Relaxed point defects in KLiSiAs2 (Fddd)

Each is one defect in a periodic cell, named by the atoms that it adds and removes. Nearby atoms may have rearranged, and its site needn't be the most stable one. Unless it was free, the lattice is the bulk crystal's, which may come from another functional.

Si in place of one Li atom (As72K36Li35Si37, charge +3), relaxed in r2SCAN:
180
Lattice="12.4992 12.4701 0 12.4992 -12.4701 0 0 12.4701 -13.976" pbc="T T T"
Si 13.542 1.039 -13.963
Li 11.448 3.124 -13.966
Si 9.353 5.212 -13.969
Li 13.545 5.241 -13.963
Si 17.71 5.197 -13.968
Li 7.291 7.274 -13.965
Li 15.636 7.295 -13.972
Si 5.232 9.337 -13.968
Si 21.874 9.351 -13.968
Li 11.376 11.345 -13.96
Li 3.135 11.424 -13.966
Li 19.765 11.416 -13.951
Li 7.318 15.602 -13.952
Li 15.707 15.673 -13.96
Li 11.446 19.723 -13.973
Li 13.538 21.778 -13.964
Si 9.45 13.463 -13.763
Si 17.636 13.555 -13.765
As 13.696 11.491 -12.669
As 13.387 15.527 -12.67
As 13.712 2.975 -12.589
As 9.131 3.27 -12.626
As 9.543 7.13 -12.568
As 17.875 7.128 -12.593
As 5.039 7.419 -12.568
As 13.369 7.65 -12.617
As 5.452 11.281 -12.625
As 22.027 11.289 -12.608
As 0.871 11.574 -12.59
As 5.056 15.73 -12.609
As 13.713 19.37 -12.616
As 9.208 19.889 -12.594
As 9.255 11.524 -12.485
As 17.507 11.554 -12.516
As 9.575 15.465 -12.514
As 17.826 15.494 -12.485
K 11.465 1.021 -10.485
K 15.617 1.053 -10.489
K 15.66 5.166 -10.468
K 19.771 5.222 -10.452
K 19.808 9.326 -10.454
K 23.922 9.38 -10.468
K 7.303 5.207 -10.419
K 11.472 5.176 -10.44
K 7.28 9.342 -10.418
K 3.11 9.368 -10.441
K 15.657 9.352 -10.36
K 7.228 13.467 -10.381
K 19.854 13.55 -10.382
K 11.425 17.665 -10.36
K 11.381 9.312 -10.333
K 11.441 13.532 -10.271
K 15.64 13.486 -10.272
K 15.7 17.704 -10.335
As 9.196 -1.191 -8.384
As 13.719 -0.877 -8.381
As 13.363 2.955 -8.38
As 9.541 3.271 -8.374
As 17.885 3.268 -8.383
As 0.875 7.123 -8.39
As 9.206 7.131 -8.365
As 17.534 7.122 -8.393
As 5.376 7.417 -8.364
As 13.708 7.426 -8.388
As 22.046 7.426 -8.393
As 5.04 11.276 -8.374
As 13.371 11.285 -8.376
As 17.883 11.596 -8.371
As 9.198 15.422 -8.372
As 13.71 15.734 -8.376
As 5.054 2.977 -8.346
As 9.528 11.571 -8.345
Li 13.541 -3.118 -7.004
Si 7.293 -1.042 -6.976
Li 11.453 -1.041 -7.028
Si 15.627 -1.038 -6.981
Si 5.21 1.045 -6.978
Li 9.369 1.034 -6.984
Si 13.54 1.038 -6.996
Li 17.711 1.044 -6.983
Si 3.127 3.118 -6.969
Li 7.296 3.121 -6.977
Si 11.455 3.116 -6.982
Li 15.628 3.119 -7.027
Si 19.79 3.12 -6.976
Si 9.374 5.2 -6.998
Li 13.54 5.196 -7.003
Si 17.709 5.198 -7.014
Li 21.872 5.197 -6.992
Li 3.122 7.271 -6.998
Si 7.292 7.274 -6.968
Li 11.46 7.277 -6.998
Si 15.624 7.274 -6.993
Li 19.791 7.274 -7.03
Si 23.957 7.274 -6.995
Si 5.207 9.347 -6.997
Si 21.87 9.349 -7.015
Si 13.544 9.352 -7.007
Li 17.708 9.351 -6.991
Li 7.286 11.427 -6.976
Si 11.456 11.431 -6.968
Li 15.627 11.437 -6.985
Si 9.37 13.504 -6.978
Li 13.54 13.509 -6.951
Li 11.455 15.581 -6.985
Si 13.537 17.666 -7.008
Li 5.211 5.199 -6.947
Li 9.371 9.349 -6.946
As 11.288 -3.272 -5.622
As 15.79 -2.971 -5.608
As 7.123 0.877 -5.581
As 15.465 0.893 -5.604
As 11.616 1.184 -5.605
As 19.958 1.201 -5.58
As 2.939 5.043 -5.598
As 11.29 5.049 -5.609
As 19.627 5.06 -5.62
As 15.793 5.35 -5.62
As 24.122 5.348 -5.615
As 7.469 5.352 -5.59
As 7.112 9.195 -5.59
As 15.458 9.2 -5.614
As 11.642 9.505 -5.598
As 19.953 9.488 -5.619
As 11.286 13.352 -5.585
As 15.794 13.667 -5.585
K 13.515 -1.112 -3.716
K 13.568 3.19 -3.716
K 9.35 -5.223 -3.583
K 13.546 -5.23 -3.568
K 5.171 -1.065 -3.551
K 9.384 -1.082 -3.611
K 17.744 -1.038 -3.627
K 9.339 3.115 -3.629
K 17.7 3.158 -3.612
K 13.536 7.31 -3.567
K 17.733 7.3 -3.584
K 1.047 3.109 -3.489
K 21.91 3.144 -3.55
K 5.182 3.163 -3.518
K 5.226 7.242 -3.525
K 9.358 7.305 -3.525
K 9.401 11.385 -3.517
K 13.537 11.44 -3.49
As 11.567 -3.223 -1.485
As 15.477 -2.936 -1.458
As 11.607 5.013 -1.456
As 15.517 5.301 -1.485
As 15.784 -7.408 -1.372
As 11.285 -7.052 -1.358
As 19.956 -3.264 -1.388
As 7.139 -2.965 -1.409
As 7.709 0.891 -1.353
As 24.123 0.887 -1.386
As 2.961 1.192 -1.387
As 19.378 1.187 -1.353
As 19.944 5.043 -1.409
As 7.129 5.342 -1.389
As 15.8 9.13 -1.357
As 11.3 9.487 -1.374
As 15.586 0.911 -1.313
As 11.499 1.166 -1.313
Si 13.494 -3.057 -0.179
Si 13.59 5.136 -0.177
Si 11.428 -5.122 -0.004
Li 17.742 -3.154 -0.017
Li 9.348 -3.147 -0.009
Si 7.378 -1.065 -0.018
Si 15.704 -1.118 -0.014
Li 5.26 1.046 -0.042
Si 13.543 1.039 -0.019
Li 21.824 1.033 -0.04
Si 3.127 3.12 -0.013
Si 19.704 3.144 -0.017
Si 11.377 3.194 -0.013
Li 9.341 5.232 -0.017
Li 17.734 5.226 -0.009
Si 15.653 7.201 -0.003
Si 7.291 7.274 -0.015
Si 11.455 11.429 -0.013

One Li vacancy (As72K36Li35Si36, charge -1), relaxed in r2SCAN:
179
Lattice="12.4992 12.4701 0 12.4992 -12.4701 0 0 12.4701 -13.976" pbc="T T T"
Si 13.541 1.039 -13.966
Li 11.459 3.119 -13.965
Si 9.378 5.197 -13.967
Si 17.707 5.196 -13.967
Li 7.292 7.275 -13.965
Li 15.622 7.27 -13.956
Si 5.207 9.353 -13.967
Si 21.875 9.354 -13.967
Li 3.125 11.431 -13.965
Li 19.798 11.434 -13.973
Li 11.534 11.51 -13.969
Li 15.548 15.511 -13.969
Li 7.284 15.586 -13.974
Li 11.46 19.751 -13.956
Si 13.568 9.338 -13.908
Si 13.516 17.682 -13.908
As 13.713 2.96 -12.587
As 9.214 3.274 -12.583
As 9.545 7.12 -12.591
As 17.883 7.117 -12.587
As 5.038 7.43 -12.591
As 13.37 7.373 -12.569
As 5.371 11.275 -12.585
As 13.72 11.258 -12.579
As 22.051 11.278 -12.588
As 0.871 11.588 -12.587
As 9.197 11.605 -12.626
As 17.545 11.589 -12.612
As 9.539 15.432 -12.613
As 17.887 15.416 -12.627
As 5.032 15.742 -12.587
As 13.363 15.762 -12.579
As 13.713 19.647 -12.57
As 9.2 19.903 -12.586
K 11.501 13.482 -10.612
K 15.585 13.536 -10.61
K 11.448 1.043 -10.486
K 15.634 1.035 -10.489
K 7.279 5.191 -10.511
K 11.458 5.198 -10.5
K 15.611 5.201 -10.49
K 19.805 5.183 -10.501
K 23.97 9.347 -10.492
K 3.125 9.351 -10.499
K 7.304 9.357 -10.511
K 11.479 9.367 -10.528
K 15.635 9.364 -10.511
K 19.778 9.366 -10.501
K 7.321 13.521 -10.523
K 19.763 13.498 -10.523
K 11.446 17.658 -10.513
K 15.604 17.652 -10.527
As 9.205 -1.193 -8.38
As 13.712 -0.887 -8.383
As 5.026 2.956 -8.394
As 13.37 2.965 -8.382
As 9.55 3.271 -8.383
As 17.878 3.271 -8.38
As 0.867 7.12 -8.376
As 9.2 7.117 -8.386
As 17.534 7.12 -8.377
As 5.382 7.432 -8.386
As 13.716 7.43 -8.376
As 22.048 7.43 -8.377
As 5.033 11.277 -8.382
As 13.368 11.274 -8.379
As 9.558 11.594 -8.395
As 17.879 11.582 -8.385
As 9.203 15.437 -8.385
As 13.715 15.746 -8.38
Si 11.458 -5.196 -6.972
Li 13.54 -3.115 -6.969
Si 7.291 -1.039 -6.982
Li 11.461 -1.038 -6.993
Si 15.622 -1.039 -6.977
Li 9.377 1.041 -6.975
Si 13.54 1.039 -7.002
Li 17.704 1.038 -6.975
Si 3.124 3.118 -6.981
Li 7.287 3.116 -7.012
Si 11.46 3.118 -6.977
Li 15.621 3.116 -6.993
Si 19.793 3.118 -6.982
Li 5.206 5.194 -6.988
Si 9.375 5.194 -7.003
Li 13.541 5.195 -6.969
Si 17.706 5.195 -6.998
Li 21.874 5.195 -6.974
Li 3.126 7.277 -7
Si 7.292 7.275 -6.983
Li 11.457 7.273 -7
Si 15.625 7.276 -6.972
Li 19.791 7.274 -6.996
Si 5.206 9.354 -7.002
Li 9.377 9.356 -6.988
Si 13.541 9.353 -6.996
Li 17.707 9.354 -6.974
Si 21.874 9.353 -6.997
Li 7.296 11.433 -7.013
Si 11.46 11.432 -6.981
Li 15.624 11.43 -7.005
Si 9.377 13.512 -7.009
Li 13.541 13.51 -6.984
Si 17.705 13.507 -7.009
Li 11.458 15.589 -7.006
Si 13.54 17.666 -6.997
As 11.282 -3.272 -5.592
As 15.799 -2.96 -5.596
As 7.115 0.886 -5.605
As 15.443 0.88 -5.595
As 11.637 1.199 -5.595
As 19.967 1.193 -5.606
As 2.955 5.042 -5.598
As 11.282 5.039 -5.597
As 19.615 5.037 -5.595
As 7.461 5.35 -5.604
As 15.799 5.352 -5.593
As 24.131 5.35 -5.591
As 7.122 9.199 -5.604
As 15.451 9.199 -5.591
As 11.627 9.508 -5.598
As 19.965 9.512 -5.594
As 11.284 13.357 -5.6
As 15.798 13.663 -5.6
K 9.378 -5.183 -3.468
K 13.548 -5.165 -3.464
K 5.212 -1.037 -3.48
K 9.394 -1.02 -3.457
K 17.711 -1.047 -3.467
K 1.034 3.125 -3.49
K 5.214 3.11 -3.484
K 9.37 3.127 -3.467
K 17.687 3.101 -3.458
K 21.87 3.116 -3.48
K 13.535 7.245 -3.466
K 5.191 7.29 -3.479
K 9.39 7.262 -3.482
K 17.703 7.262 -3.465
K 9.368 11.439 -3.483
K 13.548 11.425 -3.491
K 13.536 3.05 -3.352
K 13.545 -0.967 -3.349
As 15.795 -7.43 -1.39
As 11.286 -7.127 -1.394
As 11.651 -3.275 -1.355
As 19.967 -3.273 -1.393
As 7.117 -2.966 -1.387
As 15.451 -2.97 -1.365
As 7.403 0.887 -1.41
As 15.828 0.879 -1.406
As 24.133 0.888 -1.392
As 2.949 1.193 -1.391
As 11.254 1.202 -1.406
As 19.68 1.194 -1.409
As 19.967 5.047 -1.389
As 11.631 5.052 -1.366
As 7.114 5.354 -1.392
As 15.431 5.356 -1.355
As 15.797 9.209 -1.395
As 11.287 9.511 -1.39
Li 13.539 -7.286 -0.017
Si 11.469 -5.204 -0.005
Li 9.393 -3.099 -0.015
Li 17.699 -3.106 -0.013
Si 7.279 -1.028 -0.019
Si 15.591 -1.002 -0.012
Li 5.194 1.037 -0.008
Si 17.729 1.015 -0.049
Li 21.889 1.044 -0.008
Si 9.354 1.065 -0.05
Si 3.123 3.117 -0.012
Si 11.492 3.083 -0.013
Si 19.805 3.11 -0.019
Li 9.384 5.187 -0.014
Li 17.691 5.18 -0.016
Si 7.291 7.276 -0.012
Si 15.613 7.286 -0.006
Li 13.544 9.366 -0.018
Si 11.46 11.434 -0.012

Li in place of one Si atom (As72K36Li37Si35, charge -3), relaxed in r2SCAN:
180
Lattice="12.4992 12.4701 0 12.4992 -12.4701 0 0 12.4701 -13.976" pbc="T T T"
Li 13.541 1.04 -13.951
Li 11.544 3.043 -13.953
Si 9.375 5.199 -13.955
Si 17.667 5.152 -13.964
Li 7.292 7.275 -13.952
Li 15.615 7.279 -13.974
Si 5.212 9.351 -13.954
Si 13.521 9.395 -13.96
Si 21.919 9.398 -13.963
Si 7.316 11.425 -13.972
Li 11.462 11.433 -13.959
Li 19.784 11.442 -13.95
Li 3.039 11.508 -13.952
Si 24.076 11.556 -13.967
Si 9.421 13.488 -13.96
Si 17.664 13.532 -13.96
Si 3.007 15.464 -13.967
Li 7.3 15.577 -13.951
Li 15.622 15.587 -13.959
Si 19.766 15.594 -13.972
Si 13.565 17.624 -13.96
Li 11.469 19.741 -13.974
Li 13.573 5.221 -13.905
Li 13.512 21.799 -13.904
As 9.174 3.28 -12.587
As 9.549 7.127 -12.569
As 17.871 7.123 -12.604
As 5.036 7.424 -12.57
As 13.362 7.498 -12.581
As 5.41 11.271 -12.585
As 13.696 11.313 -12.568
As 22.026 11.311 -12.599
As 9.23 11.574 -12.564
As 17.506 11.6 -12.585
As 9.576 15.419 -12.583
As 17.854 15.446 -12.563
As 5.057 15.709 -12.601
As 13.387 15.707 -12.568
As 13.722 19.521 -12.579
As 9.213 19.897 -12.604
As 13.708 3.177 -12.483
As 0.876 11.372 -12.483
K 15.506 1.007 -10.744
K 11.575 1.074 -10.746
K 11.567 5.118 -10.584
K 15.643 5.177 -10.596
K 19.758 5.174 -10.554
K 3.017 9.431 -10.583
K 19.823 9.369 -10.553
K 23.939 9.373 -10.592
K 7.311 5.205 -10.482
K 7.273 9.343 -10.478
K 11.436 9.345 -10.468
K 15.634 9.338 -10.504
K 7.228 13.539 -10.53
K 11.456 13.501 -10.47
K 15.625 13.516 -10.477
K 19.853 13.477 -10.532
K 11.449 17.682 -10.502
K 15.647 17.674 -10.463
As 9.198 -1.201 -8.37
As 13.725 -0.873 -8.36
As 13.359 2.946 -8.363
As 5.042 2.972 -8.378
As 9.563 3.278 -8.376
As 17.886 3.275 -8.371
As 0.868 7.118 -8.37
As 9.205 7.129 -8.364
As 17.533 7.119 -8.376
As 5.379 7.416 -8.36
As 13.718 7.429 -8.373
As 22.051 7.426 -8.374
As 5.022 11.266 -8.372
As 13.371 11.275 -8.378
As 9.54 11.572 -8.375
As 17.889 11.581 -8.38
As 9.195 15.433 -8.38
As 13.711 15.742 -8.376
Si 11.458 -5.201 -6.969
Li 13.543 -3.115 -6.975
Si 7.293 -1.046 -6.968
Li 11.46 -1.039 -7.01
Si 15.623 -1.035 -6.957
Li 9.377 1.036 -6.982
Si 13.541 1.037 -6.975
Li 17.706 1.039 -6.98
Si 3.126 3.112 -6.975
Li 7.298 3.118 -6.996
Si 11.461 3.109 -6.961
Li 15.623 3.113 -7.012
Si 19.792 3.121 -6.968
Si 9.38 5.197 -6.995
Li 13.54 5.189 -6.98
Si 17.71 5.197 -6.997
Li 21.876 5.192 -6.967
Li 3.12 7.265 -6.982
Si 7.293 7.272 -6.961
Li 11.465 7.28 -6.986
Si 15.626 7.277 -6.971
Li 19.791 7.273 -7.003
Si 5.203 9.346 -6.99
Si 21.87 9.348 -6.995
Si 13.545 9.354 -6.991
Li 17.707 9.352 -6.968
Li 7.286 11.425 -6.991
Si 11.459 11.432 -6.976
Li 15.626 11.431 -6.99
Si 9.377 13.503 -7.003
Li 13.542 13.508 -6.964
Si 17.705 13.51 -7.005
Li 11.457 15.584 -6.989
Si 13.537 17.661 -6.989
Li 5.207 5.188 -6.946
Li 9.377 9.356 -6.945
As 11.283 -3.275 -5.595
As 15.799 -2.968 -5.582
As 7.114 0.882 -5.598
As 15.462 0.893 -5.577
As 11.62 1.183 -5.578
As 19.969 1.194 -5.595
As 2.936 5.021 -5.58
As 11.284 5.043 -5.587
As 19.621 5.048 -5.59
As 7.476 5.349 -5.584
As 15.799 5.35 -5.597
As 24.131 5.346 -5.586
As 7.109 9.192 -5.582
As 15.451 9.198 -5.588
As 11.648 9.523 -5.581
As 19.96 9.497 -5.589
As 11.282 13.352 -5.608
As 15.801 13.662 -5.609
K 9.37 -5.22 -3.483
K 9.379 -1.06 -3.489
K 13.534 -1.041 -3.493
K 17.73 -1.049 -3.466
K 9.355 3.126 -3.468
K 13.55 3.12 -3.493
K 17.704 3.137 -3.492
K 17.708 7.297 -3.483
K 13.568 -5.263 -3.42
K 5.145 -0.918 -3.362
K 21.94 2.999 -3.362
K 5.155 3.087 -3.359
K 5.197 7.24 -3.431
K 9.385 7.31 -3.433
K 13.514 7.34 -3.418
K 9.429 11.462 -3.357
K 1.069 3.043 -3.223
K 13.516 11.508 -3.225
As 23.917 0.9 -1.454
As 3.167 1.18 -1.455
As 15.763 -7.418 -1.361
As 11.284 -7.097 -1.367
As 19.963 -3.261 -1.367
As 11.618 -3.249 -1.398
As 7.127 -2.967 -1.384
As 15.435 -2.934 -1.385
As 7.533 0.872 -1.379
As 15.762 0.903 -1.397
As 11.322 1.177 -1.399
As 19.552 1.207 -1.381
As 11.649 5.012 -1.383
As 19.958 5.045 -1.383
As 7.123 5.341 -1.369
As 15.466 5.328 -1.399
As 15.801 9.176 -1.364
As 11.322 9.497 -1.362
Li 21.846 1.013 -0.067
Li 5.238 1.065 -0.067
Si 11.456 -5.174 -0.006
Li 9.377 -3.119 -0.003
Li 17.701 -3.111 -0.011
Si 15.598 -1.015 -0.007
Li 13.542 1.04 -0.008
Si 11.483 3.094 -0.006
Li 9.383 5.19 -0.01
Li 17.708 5.198 -0.003
Si 7.292 7.275 -0.009
Si 15.627 7.252 -0.005

One K vacancy (As72K35Li36Si36, charge -1), relaxed in r2SCAN:
179
Lattice="12.4992 12.4701 0 12.4992 -12.4701 0 0 12.4701 -13.976" pbc="T T T"
Si 13.537 1.049 -13.967
Si 9.365 5.205 -13.97
Li 7.285 7.277 -13.964
Li 15.618 7.273 -13.96
Si 13.531 9.358 -13.965
Li 3.128 11.447 -13.961
Li 11.448 11.44 -13.957
Li 19.787 11.438 -13.968
Li 5.196 13.513 -13.97
Si 9.365 13.513 -13.965
Si 17.701 13.515 -13.967
Li 15.617 15.594 -13.967
As 13.701 2.972 -12.603
As 9.2 3.281 -12.592
As 9.541 7.125 -12.584
As 17.882 7.127 -12.601
As 5.024 7.441 -12.585
As 13.356 7.433 -12.591
As 5.397 11.259 -12.626
As 13.709 11.282 -12.584
As 22.047 11.281 -12.605
As 0.853 11.571 -12.632
As 9.187 11.597 -12.576
As 17.528 11.59 -12.59
As 9.537 15.442 -12.596
As 17.874 15.439 -12.585
As 5.044 15.767 -12.612
As 13.362 15.751 -12.592
As 13.706 19.604 -12.604
As 9.199 19.905 -12.602
K 3.11 9.641 -10.574
K 11.694 1.039 -10.485
K 7.286 5.197 -10.469
K 11.468 5.181 -10.48
K 19.772 5.189 -10.495
K 15.622 9.299 -10.489
K 7.28 9.355 -10.471
K 11.448 9.351 -10.477
K 19.785 9.351 -10.496
K 23.967 9.369 -10.489
K 7.023 13.506 -10.479
K 11.406 13.51 -10.482
K 15.616 13.51 -10.485
K 19.837 13.51 -10.483
K 11.443 17.67 -10.49
K 15.618 17.723 -10.477
K 15.61 4.911 -10.392
As 9.203 -1.206 -8.375
As 13.704 -0.895 -8.365
As 5.034 2.957 -8.376
As 9.551 3.269 -8.364
As 0.859 7.115 -8.376
As 9.205 7.114 -8.364
As 17.529 7.105 -8.382
As 5.387 7.423 -8.366
As 13.711 7.416 -8.365
As 22.042 7.421 -8.382
As 5.049 11.251 -8.353
As 13.368 11.27 -8.375
As 9.542 11.575 -8.369
As 17.877 11.58 -8.383
As 9.189 15.418 -8.389
As 13.712 15.736 -8.384
As 13.357 2.975 -8.338
As 17.897 3.286 -8.339
Li 13.533 -3.122 -6.967
Li 11.459 -1.052 -6.986
Si 15.62 -1.05 -6.987
Li 9.38 1.032 -6.976
Si 13.538 1.027 -7.001
Li 17.697 1.031 -6.993
Si 3.122 3.113 -6.978
Li 7.292 3.111 -6.997
Li 15.628 3.098 -7.003
Si 19.799 3.128 -6.957
Li 5.207 5.192 -6.973
Si 9.371 5.188 -6.986
Si 17.723 5.199 -6.975
Li 21.872 5.186 -6.981
Li 3.123 7.275 -7.007
Si 7.291 7.264 -6.963
Li 11.457 7.268 -6.986
Si 15.627 7.266 -6.972
Li 19.788 7.268 -7.001
Si 23.95 7.262 -6.975
Si 5.214 9.345 -6.978
Li 9.374 9.345 -6.963
Si 13.539 9.345 -6.994
Li 17.702 9.343 -6.983
Si 21.868 9.341 -6.997
Li 7.29 11.419 -6.978
Si 11.455 11.425 -6.973
Li 15.623 11.425 -6.999
Si 19.789 11.422 -6.981
Si 9.368 13.503 -6.999
Li 13.538 13.504 -6.976
Si 17.705 13.502 -6.999
Li 11.451 15.577 -7.01
Si 13.534 17.659 -7.003
Si 11.459 3.119 -6.948
Li 13.537 5.192 -6.943
As 11.271 -3.291 -5.587
As 15.791 -2.976 -5.591
As 7.117 0.874 -5.599
As 15.453 0.873 -5.602
As 11.623 1.182 -5.586
As 19.964 1.192 -5.589
As 2.945 5.036 -5.601
As 11.272 5.049 -5.571
As 19.638 5.054 -5.572
As 7.456 5.335 -5.589
As 15.802 5.35 -5.583
As 24.124 5.335 -5.6
As 7.13 9.18 -5.574
As 15.452 9.195 -5.596
As 11.633 9.505 -5.589
As 19.955 9.5 -5.6
As 11.284 13.351 -5.599
As 15.794 13.66 -5.598
K 9.347 -5.197 -3.497
K 13.541 -5.196 -3.494
K 5.196 -1.037 -3.485
K 9.378 -1.037 -3.494
K 13.533 -1.04 -3.52
K 17.698 -1.037 -3.513
K 1.038 3.117 -3.473
K 5.203 3.117 -3.475
K 9.363 3.117 -3.496
K 13.54 3.112 -3.511
K 17.692 3.114 -3.507
K 21.877 3.116 -3.491
K 5.19 7.274 -3.494
K 9.363 7.275 -3.496
K 13.527 7.277 -3.495
K 17.707 7.273 -3.495
K 9.363 11.433 -3.493
K 13.543 11.439 -3.479
As 15.789 -7.416 -1.398
As 11.267 -7.101 -1.403
As 11.621 -3.258 -1.392
As 19.951 -3.255 -1.402
As 7.136 -2.978 -1.416
As 15.441 -2.958 -1.39
As 7.462 0.884 -1.399
As 15.791 0.89 -1.392
As 24.121 0.897 -1.406
As 2.952 1.201 -1.388
As 11.279 1.198 -1.389
As 19.611 1.203 -1.391
As 11.626 5.045 -1.402
As 19.951 5.048 -1.391
As 7.126 5.368 -1.415
As 15.446 5.353 -1.395
As 15.801 9.199 -1.408
As 11.266 9.499 -1.423
Li 13.533 9.357 -0.052
Li 11.456 -9.341 -0.005
Si 15.616 -9.343 -0.003
Li 13.53 -7.271 -0.024
Si 11.447 -5.185 -0.016
Si 5.222 -3.124 -0.015
Li 9.371 -3.111 -0.009
Li 17.702 -3.112 -0.018
Si 21.867 -3.109 -0.006
Si 7.298 -1.052 -0.031
Si 15.616 -1.035 -0.013
Li 13.534 1.045 -0.014
Li 21.876 1.046 -0.018
Li 7.285 3.128 -0.01
Si 11.449 3.125 -0.017
Si 19.784 3.126 -0.01
Si 5.212 5.202 -0.012
Li 9.368 5.204 -0.025
Si 13.534 5.204 0.001
Li 17.698 5.204 -0.01
Si 7.285 7.286 -0.027
Li 11.45 7.281 -0.005
Si 15.621 7.283 -0.02
Si 11.454 11.43 -0.045

Li in place of one Si atom (As72K36Li37Si35, charge -2, atomic moments summing to 0.5 μB), relaxed in r2SCAN:
180
Lattice="12.4992 12.4701 0 12.4992 -12.4701 0 0 12.4701 -13.976" pbc="T T T"
Li 13.54 1.042 -13.97
Si 15.521 3.015 -13.97
Li 11.488 3.094 -13.962
Si 9.369 5.205 -13.96
Si 17.671 5.155 -13.955
Li 7.293 7.274 -13.961
Li 15.613 7.276 -13.964
Si 5.218 9.344 -13.96
Si 13.525 9.39 -13.957
Si 21.917 9.393 -13.955
Li 11.463 11.435 -13.958
Li 3.097 11.456 -13.962
Si 9.414 13.493 -13.957
Si 17.67 13.527 -13.957
Li 15.621 15.584 -13.957
Si 13.562 17.628 -13.957
Li 11.472 19.743 -13.964
Li 13.563 5.236 -13.917
Li 19.789 11.443 -13.943
Li 7.295 15.576 -13.944
Li 13.523 21.784 -13.919
As 9.175 3.284 -12.59
As 9.543 7.13 -12.574
As 17.871 7.117 -12.597
As 5.042 7.42 -12.574
As 13.359 7.492 -12.575
As 5.408 11.267 -12.589
As 13.701 11.307 -12.567
As 22.057 11.308 -12.588
As 9.224 11.575 -12.568
As 17.512 11.598 -12.58
As 9.569 15.422 -12.578
As 17.859 15.444 -12.567
As 5.029 15.712 -12.587
As 13.382 15.712 -12.566
As 13.726 19.528 -12.574
As 9.215 19.901 -12.597
As 13.687 3.155 -12.525
As 0.896 11.395 -12.527
K 15.519 0.994 -10.716
K 11.564 1.086 -10.719
K 3.052 9.389 -10.55
K 7.303 5.21 -10.48
K 11.533 5.158 -10.549
K 15.623 5.177 -10.55
K 19.766 5.182 -10.522
K 7.283 9.338 -10.478
K 15.634 9.335 -10.494
K 11.435 9.357 -10.468
K 19.818 9.364 -10.523
K 23.963 9.367 -10.547
K 7.241 13.531 -10.508
K 11.457 13.505 -10.469
K 15.624 13.514 -10.475
K 19.842 13.488 -10.509
K 11.448 17.684 -10.495
K 15.648 17.662 -10.465
As 9.195 -1.199 -8.368
As 13.722 -0.878 -8.374
As 5.038 2.969 -8.367
As 13.363 2.958 -8.373
As 9.555 3.279 -8.378
As 17.888 3.276 -8.368
As 0.868 7.118 -8.368
As 9.204 7.13 -8.362
As 17.533 7.121 -8.371
As 5.379 7.42 -8.36
As 13.716 7.432 -8.367
As 22.05 7.427 -8.371
As 5.03 11.268 -8.377
As 13.369 11.278 -8.369
As 9.545 11.579 -8.367
As 17.886 11.585 -8.37
As 9.198 15.433 -8.369
As 13.713 15.741 -8.37
Si 11.458 -5.198 -6.967
Li 13.542 -3.114 -6.974
Si 7.293 -1.044 -6.962
Li 11.458 -1.037 -7.01
Si 15.625 -1.036 -6.971
Li 9.375 1.039 -6.98
Si 13.541 1.039 -6.994
Li 17.707 1.039 -6.98
Si 3.124 3.116 -6.965
Li 7.296 3.118 -6.991
Si 11.459 3.114 -6.971
Li 15.625 3.116 -7.01
Si 19.791 3.122 -6.963
Si 9.377 5.197 -6.993
Li 13.54 5.194 -6.973
Si 17.71 5.198 -6.992
Li 21.874 5.195 -6.963
Li 3.121 7.268 -6.981
Si 7.293 7.274 -6.96
Li 11.462 7.281 -6.982
Si 15.625 7.278 -6.967
Li 19.791 7.274 -6.997
Si 5.205 9.35 -6.99
Si 13.543 9.356 -6.984
Li 17.707 9.353 -6.963
Si 21.87 9.351 -6.992
Li 7.288 11.428 -6.989
Si 11.459 11.432 -6.965
Li 15.625 11.43 -6.986
Si 9.375 13.507 -6.991
Li 13.541 13.509 -6.959
Si 17.706 13.51 -6.991
Li 11.458 15.588 -6.985
Si 13.538 17.663 -6.986
Li 5.205 5.192 -6.947
Li 9.377 9.357 -6.947
As 11.285 -3.271 -5.595
As 15.797 -2.962 -5.587
As 7.116 0.884 -5.59
As 15.455 0.891 -5.591
As 11.627 1.188 -5.59
As 19.966 1.194 -5.589
As 2.938 5.028 -5.575
As 11.284 5.04 -5.589
As 19.62 5.049 -5.585
As 15.797 5.35 -5.594
As 24.13 5.348 -5.585
As 7.473 5.35 -5.583
As 7.11 9.196 -5.581
As 15.451 9.2 -5.584
As 11.644 9.521 -5.574
As 19.962 9.499 -5.584
As 11.286 13.357 -5.595
As 15.795 13.662 -5.595
K 9.367 -5.206 -3.492
K 9.384 -1.053 -3.489
K 13.537 -1.04 -3.492
K 17.723 -1.048 -3.469
K 9.361 3.128 -3.469
K 13.547 3.119 -3.49
K 17.699 3.131 -3.491
K 17.716 7.285 -3.49
K 13.56 -5.243 -3.44
K 5.166 -0.948 -3.395
K 21.916 3.026 -3.394
K 5.188 3.094 -3.392
K 5.201 7.256 -3.444
K 9.383 7.297 -3.444
K 13.524 7.321 -3.437
K 9.395 11.457 -3.389
K 1.057 3.06 -3.27
K 13.527 11.494 -3.273
As 15.769 -7.436 -1.364
As 11.28 -7.088 -1.373
As 19.968 -3.261 -1.357
As 11.622 -3.249 -1.395
As 7.128 -2.967 -1.392
As 15.44 -2.943 -1.38
As 7.525 0.877 -1.381
As 15.767 0.897 -1.393
As 23.928 0.909 -1.439
As 3.155 1.173 -1.435
As 11.316 1.182 -1.393
As 19.559 1.201 -1.381
As 11.645 5.021 -1.378
As 19.957 5.045 -1.392
As 7.119 5.34 -1.359
As 15.464 5.327 -1.395
As 15.806 9.167 -1.372
As 11.319 9.512 -1.366
Li 21.834 1.018 -0.057
Li 5.251 1.061 -0.056
Si 11.454 -5.17 -0.003
Li 9.376 -3.116 -0.008
Li 17.702 -3.112 -0.003
Si 7.316 -1.046 -0.003
Si 15.605 -1.021 -0.004
Li 13.542 1.04 -0.004
Si 11.477 3.099 -0.001
Si 19.767 3.124 -0.003
Li 9.383 5.191 -0.003
Li 17.709 5.195 -0.007
Si 15.631 7.248 -0.003
Si 7.293 7.274 0
Si 11.561 11.536 0
